Relaxed surfaces of AlIr2O6 (P42/mnm)

Miller indices refer to the conventional cell with roughly a = 4.4 Å, c = 9.3 Å. A slab's termination, or an adsorbate's site, needn't be the most stable one. Unless it was free, the lattice is the bulk crystal's, which may come from another functional.

A (101) slab (6 Al, 12 Ir and 36 O atoms), relaxed in r2SCAN with the first 18 atoms held:
54
Lattice="4.4455 0 0 0 10.1622 0 0 0 25.2331" pbc="T T F"
O 1.368 2.89 11.158
O 0.855 7.971 11.158
Al 2.223 1.192 11.282
Al 0 6.273 11.282
O 3.59 4.575 11.407
O 3.078 9.656 11.407
O 0.883 0.606 12.487
O 1.339 5.687 12.487
Ir 2.223 3.914 12.607
Ir 0 8.995 12.607
O 3.078 2.142 12.695
O 3.59 7.223 12.695
O 0.855 3.378 13.867
O 1.368 8.459 13.867
Ir 0 1.606 13.956
Ir 2.223 6.687 13.956
O 3.106 4.914 14.076
O 3.562 9.995 14.076
O 1.575 4.761 7.098
O 0.648 9.843 7.098
O 3.141 1.669 7.313
O 3.528 6.751 7.313
Al 2.248 3.163 7.592
Al 4.421 8.244 7.592
Ir 4.338 0.802 8.509
O 0.903 2.524 8.516
Ir 2.33 5.883 8.509
O 1.32 7.605 8.516
O 3.238 4.186 8.687
O 3.431 9.267 8.687
O 1.268 0.244 9.845
O 0.955 5.325 9.845
O 3.529 1.821 10.041
Ir 0.048 3.569 9.983
O 3.139 6.903 10.041
Ir 2.174 8.65 9.983
O 1.35 0.912 15.167
Al 4.43 4.32 15.224
O 0.873 5.993 15.167
Al 2.239 9.402 15.224
O 3.564 2.649 15.42
O 3.105 7.73 15.42
O 1.215 3.681 16.564
O 1.008 8.762 16.564
O 3.073 0.221 16.657
Ir 2.169 1.956 16.673
O 3.595 5.302 16.657
Ir 0.054 7.037 16.673
Ir 2.238 4.757 17.811
Ir 4.43 9.838 17.811
O 0.913 1.273 17.932
O 1.31 6.354 17.932
O 2.904 3.013 18.146
O 3.765 8.095 18.146

A (212) slab (12 Al, 24 Ir and 72 O atoms), relaxed in r2SCAN with the first 41 atoms held:
108
Lattice="9.9405 0 0 1.9881 9.9659 0 0 0 25.09" pbc="T T F"
Ir 0.994 4.19 10.487
O 7.341 5.951 10.638
O 5.161 7.52 10.553
Ir 3.976 5.949 10.806
O 10.552 6.074 10.919
O 9.1 1.182 11.129
O 2.829 4.37 11.076
Al 6.958 7.759 11.102
O 3.365 9.445 11.286
Ir 9.94 9.569 11.399
O 6.576 9.567 11.567
Ir 0.994 1.363 11.718
O 8.755 7.998 11.652
O 7.353 3.097 11.839
O 5.123 4.676 11.777
Al 3.976 3.173 12.014
O 10.539 3.249 12.189
O 2.829 1.67 12.251
Ir 6.958 4.983 12.31
O 11.126 8.313 12.376
O 3.365 6.744 12.461
Ir 9.94 6.742 12.629
O 6.576 6.867 12.742
O 8.793 5.164 12.899
Al 2.982 8.552 12.925
O 5.123 1.975 12.952
O 7.341 0.272 13.109
Ir 3.976 0.397 13.222
O 0.612 0.394 13.39
Ir 6.958 2.156 13.541
O 4.779 8.791 13.475
O 1.147 5.469 13.6
O 3.377 3.89 13.662
Al 9.94 3.966 13.837
O 6.563 4.042 14.012
O 8.793 2.463 14.074
Ir 2.982 5.776 14.133
O 7.149 9.107 14.199
O 9.329 7.538 14.284
Ir 5.964 7.535 14.452
O 2.6 7.66 14.565
O 1.064 2.24 6.963
O 9.009 4.57 7.322
Ir 10.704 3.95 7.359
O 9.181 9.523 7.497
O 11.32 7.964 7.675
Ir 8.129 8.038 7.822
O 6.919 6.38 7.87
O 4.607 8.107 7.906
O 3.125 3.02 8.048
O 5.333 1.51 8.227
Ir 10.9 9.782 8.159
Al 1.99 1.642 8.478
O 0.859 0.14 8.567
O 8.574 1.605 8.577
Al 5.398 6.754 8.587
Ir 4.913 3.308 8.656
O 1.325 5.119 8.732
O 9.189 6.705 8.725
Ir 8.035 5.102 8.955
O 4.601 5.255 9.042
O 6.823 3.559 9.176
Al 11.009 6.997 9.196
O 3.114 0.422 9.269
O 7.25 8.622 9.416
Ir 3.944 8.837 9.554
O 2.805 7.211 9.817
O 10.57 8.763 9.779
Ir 4.974 0.575 9.874
O 1.366 2.319 10.024
O 9.104 3.862 10.009
Al 7.954 2.358 10.156
O 6.802 0.868 10.433
O 4.624 2.462 10.371
O 1.155 2.781 14.749
O 4.825 5.946 14.679
Al 8.931 9.331 14.825
O 3.371 1.057 14.88
Ir 9.937 1.215 15.065
O 6.535 1.186 15.236
Ir 2.988 2.894 15.376
O 7.133 6.271 15.391
O 10.769 9.556 15.395
O 9.357 4.721 15.496
Al 6 4.734 15.654
O 2.584 4.793 15.842
O 4.831 3.212 15.89
Ir 8.932 6.622 15.987
O 3.228 9.955 15.96
O 5.258 8.286 16.206
Ir 2.128 8.352 16.285
Al 3.023 0.199 16.444
O 8.604 8.416 16.417
O 7.104 3.543 16.556
O 9.337 1.966 16.696
O 10.813 6.793 16.667
Ir 5.917 1.905 16.968
O 2.629 1.951 16.982
O 4.725 0.495 17.052
Ir 8.98 3.761 17.126
O 5.394 5.708 17.154
Al 1.745 5.347 17.314
Ir 4.189 6.984 17.446
O 8.49 5.594 17.558
O 10.655 4.074 17.901
O 3.18 8.491 17.875
O 2.986 5.943 18.405
O 6.542 2.04 18.535

A (211) slab (12 Al, 24 Ir and 72 O atoms), relaxed in r2SCAN with the first 46 atoms held:
108
Lattice="9.9405 0 0 -3.9762 9.3521 0 0 0 26.9706" pbc="T T F"
O 2.829 3.048 11.167
Ir 3.976 4.649 11.21
Ir -2.982 9.325 11.21
O 0.612 4.749 11.345
O 5.161 6.239 11.268
O 7.353 1.65 11.667
O 2.829 0.17 11.793
Al 3.976 1.691 11.853
O 5.123 3.211 11.914
Al 6.958 6.367 11.853
O 0.599 1.731 12.04
O -1.185 6.494 12.439
O 3.365 7.984 12.362
O 5.123 0.333 12.54
Ir 6.958 3.408 12.497
Ir 0 8.084 12.497
O -3.365 8.049 12.661
O 3.365 5.107 12.988
O -1.147 3.471 13.109
Ir 6.958 0.396 13.152
Ir 0 5.072 13.152
O 1.185 6.662 13.211
O 6.576 5.172 13.287
O 3.377 2.073 13.609
O 8.793 0.593 13.735
Al 0 2.113 13.796
Al 2.982 6.789 13.796
O 1.147 3.633 13.857
O 6.563 2.154 13.983
O -0.612 8.407 14.305
Ir 2.982 3.831 14.44
O 4.779 6.917 14.381
Ir 5.964 8.507 14.44
O 1.147 0.756 14.483
O 2.6 8.472 14.604
O -0.612 5.529 14.931
Ir 2.982 0.818 15.095
O 4.817 3.893 15.052
Ir 5.964 5.494 15.095
O 2.6 5.594 15.23
O -2.791 7.085 15.153
O -0.599 2.495 15.552
O 4.817 1.016 15.678
Al 5.964 2.536 15.739
Al -0.994 7.212 15.739
O 7.112 4.056 15.799
O 5.222 3.922 7.183
O -2.798 8.75 7.624
O 5.479 0.827 7.858
O 3.133 2.204 7.855
Al 2.173 0.783 8.219
Al 5.146 5.416 8.22
O 6.881 5.7 8.412
Ir 4.872 2.524 8.505
O 1.399 7.183 8.472
O 4.534 7.008 8.73
Ir -1.936 7.349 8.657
O -0.689 8.831 8.697
O 6.836 2.606 9.104
O 1.349 4.233 9.119
Ir 7.943 4.24 9.296
O -0.818 5.826 9.278
Ir 1.122 8.878 9.266
O 4.553 4.236 9.434
O 1.373 1.244 9.717
Al 1.043 5.932 9.805
O 2.951 9.112 9.758
O -0.83 2.746 9.888
Al 7.908 1.321 10.025
O 4.622 1.294 10.081
O -2.612 7.545 10.408
Ir 1.001 3.029 10.542
O 2.803 6.073 10.521
Ir 4.021 7.626 10.478
O 5.15 9.25 10.496
O 0.658 7.617 10.742
O 7.333 4.694 11.034
O 2.61 2.568 15.922
O 5.36 8.822 16.248
O 7.112 1.172 16.393
Ir -1.002 4.208 16.409
O 0.785 7.333 16.38
Ir 1.97 8.935 16.41
O -1.39 8.893 16.582
O 5.354 5.998 16.866
Ir 2.009 5.877 16.996
Ir 8.924 1.231 17.052
O 0.823 4.301 17.138
O 3.118 7.509 17.111
O -1.32 6.003 17.188
Al 2.012 2.96 17.54
O 5.491 2.996 17.524
O 0.806 1.535 17.677
O 8.551 2.964 17.822
O 3.105 4.438 17.836
Al 4.859 7.679 17.781
O 5.324 0.082 18.125
Ir 1.941 0.045 18.321
Ir 5.002 4.774 18.392
O -3.261 7.855 18.381
O 8.55 0.032 18.474
O 2.945 1.716 18.667
Ir 4.853 1.744 18.835
Ir -2.064 6.425 18.854
O 6.777 4.949 19.024
O 4.481 6.437 19.109
O -1.064 8.014 19.266
O 4.76 3.414 19.741

A (112) slab (8 Al, 16 Ir and 48 O atoms), relaxed in r2SCAN:
72
Lattice="6.2869 0 0 0 11.0921 0 0 0 24.1477" pbc="T T F"
O 4.272 3.723 6.8
O 0.039 10.092 7.206
O 1.848 8.333 7.285
O 4.47 8.362 7.285
Ir 0.013 8.063 7.434
O 6.272 6.206 7.507
Ir 5.469 2.927 7.884
O 1.045 3.72 7.869
Al 2.872 3.839 8.135
O 3.026 5.672 8.057
Al 3.158 9.188 8.253
O 3.568 2.111 8.358
O 6.243 1.526 8.93
O 2.028 10.633 8.881
Ir 0.019 5.02 9.024
O 4.399 10.542 8.979
Ir 0.047 10.642 9.004
O 0.066 8.669 9.242
Ir 3.239 0.779 9.83
O 3.149 8.21 9.751
Ir 3.149 6.217 9.869
O 1.216 6.334 9.947
O 5.082 6.28 9.935
O 3.119 4.264 9.977
O 0.042 3.845 10.622
O 1.943 2.003 10.714
Al 0.01 7.496 10.805
O 0.05 0.104 10.903
Al 0.055 1.982 10.85
O 4.441 1.962 10.855
O 3.086 10.764 11.462
Ir 3.17 3.255 11.637
O 1.217 8.739 11.597
Ir 3.153 8.795 11.648
O 5.086 8.752 11.565
O 3.179 6.822 11.785
O 0.01 6.438 12.335
Ir 0.001 10.043 12.443
Ir 0.036 4.463 12.504
O 1.967 4.543 12.516
O 4.383 4.52 12.55
O 0.088 2.49 12.681
O 3.113 2.117 13.185
Al 3.105 0.191 13.261
O 5.014 0.222 13.3
Al 3.182 5.777 13.314
O 1.215 0.171 13.389
O 3.193 9.399 13.551
O 1.991 7.004 14.142
O 0.053 9.007 14.074
O 4.416 6.922 14.212
Ir 0.066 7.049 14.248
Ir 6.229 1.403 14.325
O 0.067 5.072 14.395
O 3.085 4.655 14.891
O 3.042 0.733 15.086
Ir 3.113 2.681 15.083
O 5.057 2.755 15.14
O 1.137 2.673 15.225
Ir 3.223 8.157 15.152
Al 0.301 9.456 15.819
O 5.872 0.137 15.885
Al 6.273 4.086 15.888
O 0.255 7.604 16.051
O 2.1 9.587 16.175
O 4.689 9.109 16.252
Ir 3.858 10.719 16.316
Ir 3.123 5.165 16.729
O 3.147 7.009 16.679
O 3.123 3.144 16.905
O 1.293 4.894 16.891
O 4.963 4.895 16.864

A (100) slab (6 Al, 12 Ir and 36 O atoms), relaxed in r2SCAN:
54
Lattice="4.4455 0 0 0 9.1383 0 0 0 27.2005" pbc="T T F"
O 0.681 1.493 7.069
O 0.615 4.569 7.112
O 0.681 7.645 7.069
Al 0.139 0 8.011
Ir 0.056 2.989 8.068
Ir 0.056 6.149 8.068
O 3.536 1.438 8.822
O 3.536 7.701 8.822
O 3.575 4.569 8.913
O 1.345 0 9.368
O 1.39 3.102 9.411
O 1.39 6.036 9.411
Ir 2.235 1.53 10.255
Al 2.285 4.569 10.293
Ir 2.235 7.608 10.255
O 3.126 0 11.143
O 3.118 3.088 11.103
O 3.118 6.051 11.103
O 0.879 1.465 11.639
O 0.92 4.569 11.591
O 0.879 7.673 11.639
Al 0.026 0 12.495
Ir 0.029 3.024 12.487
Ir 0.029 6.114 12.487
O 3.611 1.471 13.342
O 3.611 7.667 13.342
O 3.584 4.569 13.361
O 1.361 0 13.839
O 1.388 3.098 13.858
O 1.388 6.04 13.858
Ir 2.251 1.545 14.714
Al 2.249 4.569 14.705
Ir 2.251 7.594 14.714
O 3.143 0 15.61
O 3.101 3.104 15.562
O 3.101 6.034 15.562
O 0.895 1.481 16.097
O 0.904 4.569 16.058
O 0.895 7.657 16.097
Al 0.062 0 16.908
Ir 0.012 3.039 16.945
Ir 0.012 6.099 16.945
O 3.613 1.467 17.79
O 3.567 4.569 17.833
O 3.613 7.671 17.79
O 1.352 0 18.287
O 1.314 3.131 18.379
O 1.314 6.007 18.379
Ir 2.278 1.58 19.132
Ir 2.278 7.558 19.132
Al 2.362 4.569 19.19
O 2.838 0 20.088
O 2.904 3.076 20.131
O 2.904 6.062 20.131

A (201) slab (10 Al, 20 Ir and 60 O atoms), relaxed in r2SCAN with the first 37 atoms held:
90
Lattice="4.4455 0 0 0 18.8095 0 0 0 26.4601" pbc="T T F"
O 0.883 12.477 11.104
Ir 2.223 18.731 11.247
O 3.59 6.196 11.365
O 1.368 4.497 11.48
Ir 0 10.771 11.598
O 3.106 17.025 11.741
O 0.855 15.48 11.863
Al 2.223 2.864 11.962
O 3.59 9.057 12.061
O 1.339 7.512 12.184
Ir 0 13.766 12.327
O 3.078 1.231 12.445
O 0.855 18.341 12.559
Ir 2.223 5.806 12.678
O 3.562 12.06 12.821
O 1.368 10.514 12.943
Al 0 16.708 13.042
O 3.078 4.092 13.141
O 0.883 2.547 13.264
Ir 2.223 8.801 13.407
O 3.59 15.075 13.525
O 1.368 13.376 13.639
Ir 0 0.841 13.758
O 3.106 7.095 13.901
O 0.855 5.549 14.023
Al 2.223 11.743 14.122
O 3.59 17.937 14.221
O 1.339 16.392 14.344
Ir 0 3.836 14.487
O 3.078 10.11 14.605
O 0.855 8.411 14.719
Ir 2.223 14.685 14.838
O 3.562 2.13 14.981
O 1.368 0.584 15.103
Al 0 6.778 15.202
O 3.078 12.972 15.301
O 0.883 11.427 15.424
O 1.637 5.511 7.072
O 1.624 8.6 7.804
Al 2.261 4.019 7.914
O 3.14 2.489 7.986
O 0.658 0.477 8.183
Ir 2.199 6.856 8.374
O 1.549 11.591 8.506
O 3.201 5.234 8.825
O 0.892 3.596 8.936
Al 4.439 17.819 9.018
Ir 2.175 9.904 9.119
O 3.533 16.306 9.136
Ir 4.361 1.882 9.321
O 1.484 14.438 9.279
O 3.112 8.18 9.57
O 0.876 6.63 9.727
Al 2.081 12.791 9.802
O 3.467 0.256 9.86
O 1.34 17.409 10.057
Ir 0.039 4.892 10.19
O 3.134 11.215 10.236
O 0.85 9.453 10.399
Ir 2.291 15.7 10.446
O 3.56 3.201 10.626
O 1.308 1.62 10.734
Al 4.418 7.825 10.908
O 3.157 14.014 10.908
Ir 2.243 17.658 15.568
O 3.564 5.162 15.713
O 1.347 3.411 15.825
Ir 0.03 9.77 15.97
O 3.126 15.953 16.068
Al 2.216 1.812 16.222
O 0.926 14.437 16.251
O 3.626 8.036 16.383
O 1.21 6.396 16.612
Ir 4.397 12.781 16.624
O 3.116 0.171 16.754
O 0.957 17.15 16.935
Ir 2.168 4.732 17.088
O 3.718 11.073 17.173
O 1.335 9.349 17.289
Al 4.34 15.604 17.379
O 3.041 3.004 17.466
O 0.982 1.332 17.617
Ir 2.213 7.736 17.576
O 3.833 13.96 17.996
Ir 4.416 18.43 18.023
O 2.9 6.099 18.27
O 0.903 4.258 18.438
Ir 0.011 2.638 18.655
O 3.824 16.77 18.691
O 3.823 0.962 19.306

A (102) slab (8 Al, 16 Ir and 48 O atoms), relaxed in r2SCAN with the first 29 atoms held:
72
Lattice="4.4455 0 0 0 12.7499 0 0 0 27.4324" pbc="T T F"
Ir 0 8.72 11.278
O 3.106 4.384 11.393
O 0.883 10.441 11.72
Ir 2.223 6.105 11.835
O 3.59 1.798 11.939
O 1.368 7.816 12.307
Al 0 3.45 12.353
O 3.078 11.834 12.4
O 0.855 5.101 12.767
Ir 2.223 0.795 12.871
O 3.562 9.209 12.986
O 1.339 2.516 13.313
Ir 0 10.93 13.428
O 3.078 6.623 13.533
Al 2.223 8.275 13.946
O 0.855 12.64 13.9
O 3.59 3.909 13.993
O 1.368 9.926 14.36
Ir 0 5.62 14.465
O 3.106 1.284 14.58
O 0.883 7.341 14.906
Ir 2.223 3.005 15.021
O 3.59 11.448 15.126
Al 0 0.35 15.54
O 1.368 4.716 15.493
O 3.078 8.734 15.586
O 0.855 2.001 15.953
Ir 2.223 10.445 16.058
O 3.562 6.109 16.173
O 3.151 0.276 7.131
O 3.524 10.189 7.675
Al 2.241 1.587 7.902
O 1.564 3.264 7.916
Ir 4.293 11.813 8.11
O 3.187 7.51 8.207
O 0.898 0.701 8.595
Ir 2.343 9.115 8.677
O 3.612 4.938 8.783
O 1.317 10.85 9.104
O 3.205 2.212 9.27
Al 4.336 6.526 9.278
Ir 2.318 3.911 9.597
O 0.9 8.142 9.568
O 3.548 12.326 9.836
O 1.344 5.608 10.058
Ir 0.056 1.265 10.301
O 3.067 9.74 10.363
O 0.926 2.994 10.691
Al 2.16 11.35 10.735
O 3.585 7.023 10.848
O 1.387 0.243 11.194
O 1.351 12.151 16.489
Ir 4.421 7.839 16.618
O 3.091 3.531 16.745
O 0.848 9.537 17.048
Al 2.249 5.184 17.093
O 3.561 0.8 17.215
O 1.341 6.825 17.527
Ir 0.038 2.493 17.696
O 3.088 10.936 17.812
O 0.978 4.189 18.131
Ir 2.084 12.643 18.213
O 3.529 8.427 18.322
O 1.336 1.521 18.648
Al 0.091 10.064 18.603
O 2.971 5.754 18.77
Ir 2.033 7.51 19.223
O 0.837 11.62 19.167
O 3.718 3.112 19.393
Ir 4.392 4.878 19.613
O 1.225 9.1 19.705
O 0.805 6.441 20.188
